Relaxed surfaces of Sb2TeS5 (Cmcm)

Miller indices refer to the conventional cell with roughly a = 5.4 Å, b = 14.4 Å, c = 12.7 Å. A slab's termination, or an adsorbate's site, needn't be the most stable one. Unless it was free, the lattice is the bulk crystal's, which may come from another functional.

A (100) slab (40 S, 16 Sb and 8 Te atoms), relaxed in r2SCAN+rVV10 with the first 32 atoms held:
64
Lattice="12.1475 0 0 0 14.1516 0 0 0 22.2186" pbc="T T F"
S 6.668 2.717 9.786
S 11.553 2.717 9.786
S 3.037 2.921 9.786
Sb 0.813 4.721 9.786
Sb 5.261 4.721 9.786
Te 9.111 4.679 9.786
S 7.385 6.264 9.786
S 10.836 6.264 9.786
S 1.311 7.887 9.786
S 4.762 7.887 9.786
Sb 6.887 9.431 9.786
Sb 11.334 9.431 9.786
Te 3.037 9.473 9.786
S 9.111 11.231 9.786
S 0.594 11.435 9.786
S 5.48 11.435 9.786
S 1.311 0.812 12.432
S 4.762 0.812 12.432
Te 3.037 2.397 12.432
Sb 6.887 2.355 12.432
Sb 11.334 2.355 12.432
S 9.111 4.155 12.432
S 0.594 4.359 12.432
S 5.48 4.359 12.432
S 6.668 9.792 12.432
S 11.553 9.792 12.432
S 3.037 9.997 12.432
Sb 0.813 11.797 12.432
Sb 5.261 11.797 12.432
Te 9.111 11.754 12.432
S 7.385 13.34 12.432
S 10.836 13.34 12.432
Sb 6.791 2.558 7.24
Sb 11.43 2.558 7.24
S 0.697 4.516 7.163
S 5.377 4.516 7.163
S 6.771 9.636 7.163
S 11.451 9.636 7.163
Sb 0.718 11.594 7.24
Sb 5.356 11.594 7.24
S 1.3 0.873 7.261
S 4.773 0.873 7.261
Te 3.037 2.494 7.342
Te 9.111 11.657 7.342
S 7.374 13.279 7.261
S 10.847 13.279 7.261
S 9.111 4.217 7.416
S 3.037 9.934 7.416
S 3.037 2.859 14.802
S 9.111 11.293 14.802
Te 9.111 4.582 14.877
Te 3.037 9.57 14.877
Sb 0.718 4.518 14.979
Sb 5.356 4.518 14.979
S 7.374 6.203 14.958
S 10.847 6.203 14.958
S 1.3 7.949 14.958
S 4.773 7.949 14.958
Sb 6.791 9.634 14.979
Sb 11.43 9.634 14.979
S 6.771 2.56 15.055
S 11.451 2.56 15.055
S 0.697 11.591 15.055
S 5.377 11.591 15.055

A (110) slab (30 S, 12 Sb and 6 Te atoms), relaxed in r2SCAN+rVV10 with the first 16 atoms held:
48
Lattice="7.5544 0 0 0 12.1475 0 0 0 27.248" pbc="T T F"
S 7.318 0.594 12.097
S 7.318 5.48 12.097
S 7.509 9.111 12.169
Te 1.601 3.037 12.784
Sb 1.641 6.887 12.799
Sb 1.641 11.334 12.799
S 3.087 1.311 13.34
S 3.087 4.762 13.34
S 4.607 7.385 13.908
S 4.607 10.836 13.908
Sb 6.052 0.813 14.449
Sb 6.052 5.261 14.449
Te 6.092 9.111 14.464
S 0.184 3.037 15.079
S 0.375 6.668 15.151
S 0.375 11.553 15.151
S 0.716 0.594 6.725
S 0.716 5.48 6.725
S 0.802 9.111 7.007
Te 2.65 3.037 7.375
Sb 2.614 6.846 7.432
Sb 2.614 11.375 7.432
S 4.251 1.269 7.595
S 4.251 4.805 7.595
S 5.73 7.351 8.91
S 5.73 10.87 8.91
Sb 7.307 0.769 9.068
Sb 7.307 5.305 9.068
Te 7.338 9.111 9.147
S 1.653 3.037 9.523
S 1.737 6.66 9.771
S 1.737 11.561 9.771
S 5.957 0.586 17.477
S 5.957 5.488 17.477
S 6.041 9.111 17.725
Te 0.356 3.037 18.101
Sb 0.386 6.842 18.18
Sb 0.386 11.379 18.18
S 1.963 1.277 18.338
S 1.963 4.797 18.338
S 3.443 7.343 19.653
S 3.443 10.879 19.653
Sb 5.08 0.773 19.816
Sb 5.08 5.301 19.816
Te 5.044 9.111 19.873
S 6.892 3.037 20.241
S 6.978 6.667 20.523
S 6.978 11.554 20.523

A (130) slab (30 S, 12 Sb and 6 Te atoms), relaxed in r2SCAN+rVV10 with the first 16 atoms held:
48
Lattice="10.6343 0 0 0 12.1475 0 0 0 24.3096" pbc="T T F"
S 2.565 0.594 10.661
S 2.565 5.48 10.661
S 2.701 9.111 10.814
S 9.956 7.385 11
S 9.956 10.836 11
Te 3.87 3.037 12.126
Sb 0.349 0.813 12.152
Sb 0.349 5.261 12.152
Sb 3.898 6.887 12.158
Te 0.377 9.111 12.184
Sb 3.898 11.334 12.158
S 4.925 1.311 13.31
S 4.925 4.762 13.31
S 1.546 3.037 13.496
S 1.682 6.668 13.648
S 1.682 11.553 13.648
S 6.496 0.577 6.717
S 6.496 5.497 6.717
S 6.423 9.111 7.042
S 3.212 7.343 7.098
S 3.212 10.878 7.098
Sb 4.4 0.732 8.143
Sb 4.4 5.342 8.143
Te 4.356 9.111 8.207
Te 7.74 3.037 8.261
Sb 7.708 6.845 8.352
Sb 7.708 11.376 8.352
S 8.978 1.279 9.326
S 8.978 4.794 9.326
S 5.744 3.037 9.528
S 5.663 6.642 9.827
S 5.663 11.579 9.827
S 9.218 0.568 14.483
S 9.218 5.505 14.483
S 9.138 9.111 14.782
S 5.904 7.353 14.983
S 5.904 10.868 14.983
Sb 7.173 0.771 15.958
Sb 7.173 5.303 15.958
Te 7.142 9.111 16.048
Te 10.525 3.037 16.102
Sb 10.481 6.805 16.167
Sb 10.481 11.416 16.167
S 1.035 1.27 17.212
S 1.035 4.804 17.212
S 8.458 3.037 17.268
S 8.385 6.651 17.593
S 8.385 11.57 17.593

A (010) slab (20 S, 8 Sb and 4 Te atoms), relaxed in r2SCAN+rVV10 with the first 14 atoms held:
32
Lattice="5.2924 0 0 0 12.1475 0 0 0 26.8085" pbc="T T F"
S 0 0.594 10.688
S 0 5.48 10.688
Sb 2.646 0.813 11.049
Sb 2.646 5.261 11.049
Te 2.646 9.111 11.007
S 2.646 7.385 12.593
S 2.646 10.836 12.593
S 2.646 1.311 14.216
S 2.646 4.762 14.216
Te 2.646 3.037 15.801
Sb 2.646 6.887 15.759
Sb 2.646 11.334 15.759
S 0 6.668 16.121
S 0 11.553 16.121
S 0 1.285 7.043
S 0 4.789 7.043
Te 0 3.037 8.616
Sb 0 6.835 8.631
Sb 0 11.387 8.631
S 2.646 6.67 9.036
S 2.646 11.551 9.036
S 2.646 3.037 9.198
S 0 9.111 10.483
S 0 3.037 16.325
S 2.646 9.111 17.611
S 2.646 0.597 17.772
S 2.646 5.477 17.772
Sb 0 0.761 18.178
Sb 0 5.313 18.178
Te 0 9.111 18.192
S 0 7.358 19.766
S 0 10.863 19.766

A (110) slab (30 S, 12 Sb and 6 Te atoms), relaxed in r2SCAN+rVV10 with the first 20 atoms held:
48
Lattice="7.5544 0 0 0 12.1475 0 0 0 28.5827" pbc="T T F"
S 4.94 1.311 11.529
S 4.94 4.762 11.529
S 6.461 7.385 12.097
S 6.461 10.836 12.097
Sb 0.352 0.813 12.638
Sb 0.352 5.261 12.638
Te 0.391 9.111 12.653
S 2.038 3.037 13.268
S 2.229 6.668 13.34
S 2.229 11.553 13.34
S 7.318 0.594 15.243
S 7.318 5.48 15.243
S 7.509 9.111 15.314
Te 1.601 3.037 15.93
Sb 1.641 6.887 15.945
Sb 1.641 11.334 15.945
S 3.087 1.311 16.486
S 3.087 4.762 16.486
S 4.607 7.385 17.054
S 4.607 10.836 17.054
S 0.988 7.349 6.858
S 0.988 10.872 6.858
Te 2.412 9.111 7.598
Sb 2.404 0.716 7.67
Sb 2.404 5.358 7.67
S 4.359 6.659 8.24
S 4.359 11.562 8.24
S 4.069 3.037 8.425
S 1.932 9.111 9.927
S 1.649 0.572 10.073
S 1.649 5.502 10.073
Te 3.502 3.037 10.716
Sb 3.675 6.847 10.716
Sb 3.675 11.375 10.716
Sb 5.872 0.773 17.866
Sb 5.872 5.301 17.866
Te 6.046 9.111 17.867
S 0.343 6.646 18.51
S 0.343 11.576 18.51
S 0.061 3.037 18.656
S 5.478 9.111 20.158
S 5.188 0.585 20.342
S 5.188 5.489 20.342
Sb 7.143 6.789 20.912
Sb 7.143 11.432 20.912
Te 7.135 3.037 20.985
S 1.005 1.276 21.725
S 1.005 4.798 21.725

A (110) slab (50 S, 20 Sb and 10 Te atoms), relaxed in r2SCAN+rVV10 with the first 32 atoms held:
80
Lattice="7.5544 0 0 0 12.1475 0 0 0 37.1622" pbc="T T F"
S 4.607 7.385 13.908
S 4.607 10.836 13.908
Sb 6.052 0.813 14.449
Sb 6.052 5.261 14.449
Te 6.092 9.111 14.464
S 0.184 3.037 15.079
S 0.375 6.668 15.151
S 0.375 11.553 15.151
S 5.464 0.594 17.054
S 5.464 5.48 17.054
S 5.656 9.111 17.126
Te 7.302 3.037 17.741
Sb 7.342 6.887 17.756
Sb 7.342 11.334 17.756
S 1.233 1.311 18.297
S 1.233 4.762 18.297
S 2.753 7.385 18.865
S 2.753 10.836 18.865
Sb 4.199 0.813 19.406
Sb 4.199 5.261 19.406
Te 4.238 9.111 19.421
S 5.885 3.037 20.036
S 6.076 6.668 20.108
S 6.076 11.553 20.108
S 3.611 0.594 22.011
S 3.611 5.48 22.011
S 3.802 9.111 22.083
Te 5.448 3.037 22.698
Sb 5.488 6.887 22.713
Sb 5.488 11.334 22.713
S 6.933 1.311 23.254
S 6.933 4.762 23.254
S 0.684 0.59 6.703
S 0.684 5.484 6.703
S 0.757 9.111 7.007
Te 2.617 3.037 7.388
Sb 2.579 6.851 7.4
Sb 2.579 11.37 7.4
S 4.215 1.265 7.601
S 4.215 4.809 7.601
S 5.689 7.352 8.9
S 5.689 10.87 8.9
Sb 7.276 0.765 9.046
Sb 7.276 5.309 9.046
Te 7.294 9.111 9.143
S 1.608 3.037 9.528
S 1.706 6.675 9.743
S 1.706 11.546 9.743
S 7.211 0.64 12.045
S 7.211 5.434 12.045
S 7.356 9.111 12.318
Sb 1.477 6.878 12.727
Sb 1.477 11.343 12.727
Te 1.503 3.037 12.872
S 3.038 1.292 13.255
S 3.038 4.782 13.255
S 0.948 7.366 23.907
S 0.948 10.855 23.907
Te 2.483 9.111 24.291
Sb 2.509 0.804 24.436
Sb 2.509 5.269 24.436
S 4.185 3.037 24.844
S 4.329 6.714 25.117
S 4.329 11.507 25.117
S 2.28 0.601 27.419
S 2.28 5.472 27.419
S 2.378 9.111 27.634
Te 4.247 3.037 28.019
Sb 4.264 6.838 28.116
Sb 4.264 11.383 28.116
S 5.851 1.278 28.262
S 5.851 4.796 28.262
S 7.325 7.339 29.561
S 7.325 10.882 29.561
Sb 1.406 0.778 29.762
Sb 1.406 5.296 29.762
Te 1.368 9.111 29.774
S 3.229 3.037 30.156
S 3.302 6.663 30.459
S 3.302 11.558 30.459

A (100) slab (40 S, 16 Sb and 8 Te atoms), relaxed in r2SCAN+D4 with the first 32 atoms held:
64
Lattice="12.3861 0 0 0 14.4423 0 0 0 22.3399" pbc="T T F"
S 6.794 2.779 9.827
S 11.785 2.779 9.827
S 3.097 3.062 9.827
Sb 0.796 4.8 9.827
Sb 5.397 4.8 9.827
Te 9.29 4.774 9.827
S 7.546 6.361 9.827
S 11.033 6.361 9.827
S 1.353 8.081 9.827
S 4.84 8.081 9.827
Sb 6.99 9.642 9.827
Sb 11.59 9.642 9.827
Te 3.097 9.668 9.827
S 9.29 11.38 9.827
S 0.601 11.664 9.827
S 5.592 11.664 9.827
S 1.353 0.86 12.513
S 4.84 0.86 12.513
Te 3.097 2.447 12.513
Sb 6.99 2.421 12.513
Sb 11.59 2.421 12.513
S 9.29 4.159 12.513
S 0.601 4.443 12.513
S 5.592 4.443 12.513
S 6.794 10 12.513
S 11.785 10 12.513
S 3.097 10.284 12.513
Sb 0.796 12.021 12.513
Sb 5.397 12.021 12.513
Te 9.29 11.995 12.513
S 7.546 13.583 12.513
S 11.033 13.583 12.513
S 0.702 4.588 7.222
S 5.491 4.588 7.222
S 6.895 9.855 7.222
S 11.684 9.855 7.222
S 1.348 0.944 7.332
S 4.845 0.944 7.332
Sb 6.884 2.611 7.302
Sb 11.695 2.611 7.302
Sb 0.691 11.831 7.302
Sb 5.502 11.831 7.302
S 7.541 13.498 7.332
S 11.038 13.498 7.332
Te 3.097 2.556 7.412
Te 9.29 11.886 7.412
S 9.29 4.217 7.481
S 3.097 10.226 7.481
S 3.097 3.005 14.859
Te 9.29 4.665 14.928
Te 3.097 9.777 14.928
S 9.29 11.438 14.859
Sb 0.691 4.61 15.038
Sb 5.502 4.61 15.038
S 7.541 6.277 15.008
S 11.038 6.277 15.008
S 1.348 8.165 15.008
S 4.845 8.165 15.008
Sb 6.884 9.832 15.038
Sb 11.695 9.832 15.038
S 6.895 2.634 15.118
S 11.684 2.634 15.118
S 0.702 11.809 15.118
S 5.491 11.809 15.118

A (110) slab (30 S, 12 Sb and 6 Te atoms), relaxed in r2SCAN+D4 with the first 16 atoms held:
48
Lattice="7.7048 0 0 0 12.3861 0 0 0 27.4502" pbc="T T F"
S 7.499 0.601 12.176
S 7.499 5.592 12.176
S 0.06 9.29 12.275
Te 1.664 3.097 12.872
Sb 1.689 6.99 12.881
Sb 1.689 11.59 12.881
S 3.152 1.353 13.425
S 3.152 4.84 13.425
S 4.763 7.546 14.025
S 4.763 11.033 14.025
Sb 6.226 0.796 14.569
Sb 6.226 5.397 14.569
Te 6.251 9.29 14.578
S 0.15 3.097 15.175
S 0.416 6.794 15.274
S 0.416 11.785 15.274
S 0.934 0.597 6.848
S 0.934 5.596 6.848
S 1.104 9.29 7.14
Te 2.809 3.097 7.575
Sb 2.832 6.919 7.6
Sb 2.832 11.66 7.6
S 4.41 1.332 7.858
S 4.41 4.861 7.858
S 6.074 7.535 8.92
S 6.074 11.044 8.92
Sb 7.586 0.723 9.169
Sb 7.586 5.471 9.169
Te 7.683 9.29 9.218
S 1.697 3.097 9.658
S 1.868 6.784 9.914
S 1.868 11.796 9.914
S 6.047 0.59 17.536
S 6.047 5.603 17.536
S 6.218 9.29 17.792
Te 0.231 3.097 18.232
Sb 0.329 6.916 18.281
Sb 0.329 11.664 18.281
S 1.841 1.342 18.53
S 1.841 4.851 18.53
S 3.505 7.525 19.592
S 3.505 11.054 19.592
Sb 5.083 0.726 19.851
Sb 5.083 5.467 19.851
Te 5.106 9.29 19.875
S 6.811 3.097 20.31
S 6.981 6.79 20.603
S 6.981 11.79 20.603

A (130) slab (30 S, 12 Sb and 6 Te atoms), relaxed in r2SCAN+D4 with the first 16 atoms held:
48
Lattice="10.8216 0 0 0 12.3861 0 0 0 24.4831" pbc="T T F"
S 2.671 0.601 10.726
S 2.671 5.592 10.726
S 2.86 9.29 10.937
S 10.211 7.546 11.089
S 10.211 11.033 11.089
Te 4.003 3.097 12.212
Sb 4.02 6.99 12.231
Sb 4.02 11.59 12.231
Sb 0.431 0.796 12.252
Sb 0.431 5.397 12.252
Te 0.448 9.29 12.271
S 5.062 1.353 13.394
S 5.062 4.84 13.394
S 1.591 3.097 13.546
S 1.78 6.794 13.758
S 1.78 11.785 13.758
S 6.655 0.583 6.852
S 6.655 5.61 6.852
S 3.413 7.544 7.185
S 3.413 11.036 7.185
S 6.656 9.29 7.254
Sb 4.512 0.687 8.229
Sb 4.512 5.506 8.229
Te 4.553 9.29 8.343
Te 7.825 3.097 8.445
Sb 7.861 6.919 8.514
Sb 7.861 11.66 8.514
S 9.024 1.345 9.561
S 5.762 3.097 9.589
S 9.024 4.848 9.561
S 5.778 6.757 9.943
S 5.778 11.822 9.943
S 9.495 0.564 14.54
S 9.495 5.629 14.54
S 6.248 7.538 14.922
S 9.51 9.29 14.894
S 6.248 11.041 14.922
Sb 7.412 0.726 15.969
Sb 7.412 5.467 15.969
Te 7.448 9.29 16.039
Te 10.72 3.097 16.141
Sb 10.76 6.88 16.254
Sb 10.76 11.699 16.254
S 8.616 3.097 17.23
S 1.038 1.351 17.298
S 1.038 4.842 17.298
S 8.618 6.776 17.631
S 8.618 11.803 17.631

A (010) slab (20 S, 8 Sb and 4 Te atoms), relaxed in r2SCAN+D4 with the first 14 atoms held:
32
Lattice="5.3732 0 0 0 12.3861 0 0 0 27.0029" pbc="T T F"
S 0 0.601 10.723
S 0 5.592 10.723
Sb 2.687 0.796 11.081
Sb 2.687 5.397 11.081
Te 2.687 9.29 11.055
S 2.687 7.546 12.642
S 2.687 11.033 12.642
S 2.687 1.353 14.361
S 2.687 4.84 14.361
Te 2.687 3.097 15.948
Sb 2.687 6.99 15.922
Sb 2.687 11.59 15.922
S 0 6.794 16.28
S 0 11.785 16.28
S 0 1.348 7.126
S 0 4.845 7.126
Te 0 3.097 8.699
Sb 0 6.935 8.685
Sb 0 11.644 8.685
S 2.687 6.794 9.07
S 2.687 11.785 9.07
S 2.687 3.097 9.316
S 0 9.29 10.466
S 0 3.097 16.537
S 2.687 9.29 17.687
S 2.687 0.601 17.933
S 2.687 5.592 17.933
Sb 0 0.742 18.318
Sb 0 5.451 18.318
Te 0 9.29 18.304
S 0 7.541 19.877
S 0 11.038 19.877
